Relaxed point defects in RuB2 (Pmmn)

Each is one defect in a periodic cell, named by the atoms that it adds and removes. Nearby atoms may have rearranged, and its site needn't be the most stable one. Unless it was free, the lattice is the bulk crystal's, which may come from another functional.

Pd in place of one Ru atom (B48PdRu23), relaxed in r2SCAN:
72
Lattice="0 -9.2842 0 0 4.6421 8.0781 -8.6035 -4.6421 0" pbc="T T T"
Pd -7.883 -12.766 0.616
Ru -7.883 -8.121 0.622
Ru -5.032 -8.122 0.621
Ru -2.186 -8.122 0.619
Ru -4.976 -3.48 0.619
Ru -2.131 -3.48 0.621
B -6.417 -11.329 1.47
B -6.452 -9.535 1.464
B -3.591 -9.534 1.468
B -6.452 -6.708 1.465
B -3.59 -6.709 1.468
B -0.746 -6.687 1.471
B -6.416 -4.915 1.47
B -3.572 -4.892 1.468
B -0.71 -4.893 1.465
B -3.572 -2.067 1.468
B -0.711 -2.066 1.465
B -0.747 -0.273 1.47
B -7.883 -11.844 2.603
B -7.883 -9.025 2.577
B -5.019 -9.03 2.578
B -7.883 -7.218 2.578
B -5.018 -7.213 2.578
B -2.154 -7.216 2.573
B -7.883 -4.399 2.604
B -5.008 -4.385 2.572
B -2.144 -4.388 2.578
B -5.009 -2.574 2.572
B -2.145 -2.571 2.578
B -2.155 0.257 2.572
Ru -6.454 -10.442 3.42
Ru -6.453 -5.801 3.419
Ru -3.582 -5.8 3.426
Ru -0.709 -5.8 3.42
Ru -3.582 -1.158 3.426
Ru -0.71 -1.159 3.42
Ru -7.883 -8.122 4.649
Ru -5.01 -8.122 4.656
Ru -7.883 -3.48 4.653
Ru -5.017 -3.48 4.66
Ru -2.152 -3.48 4.656
Ru -2.145 1.162 4.661
B -6.453 -9.538 5.507
B -6.453 -6.706 5.508
B -3.58 -6.712 5.507
B -6.452 -4.897 5.498
B -3.582 -4.889 5.507
B -0.71 -4.895 5.508
B -6.451 -2.063 5.499
B -3.582 -2.07 5.507
B -0.71 -2.064 5.508
B -0.711 -0.254 5.499
B -3.58 -0.248 5.507
B -0.711 2.579 5.499
B -7.883 -9.017 6.596
B -7.883 -7.227 6.597
B -5.016 -7.212 6.615
B -7.883 -4.386 6.609
B -5.02 -4.388 6.617
B -2.147 -4.389 6.615
B -7.883 -2.574 6.609
B -5.021 -2.571 6.617
B -2.147 -2.57 6.615
B -5.015 0.253 6.615
B -2.142 0.254 6.617
B -2.142 2.071 6.617
Ru -6.439 -5.792 7.454
Ru -3.581 -5.801 7.464
Ru -6.439 -1.167 7.454
Ru -3.582 -1.159 7.464
Ru -0.724 -1.15 7.454
Ru -0.724 3.476 7.454
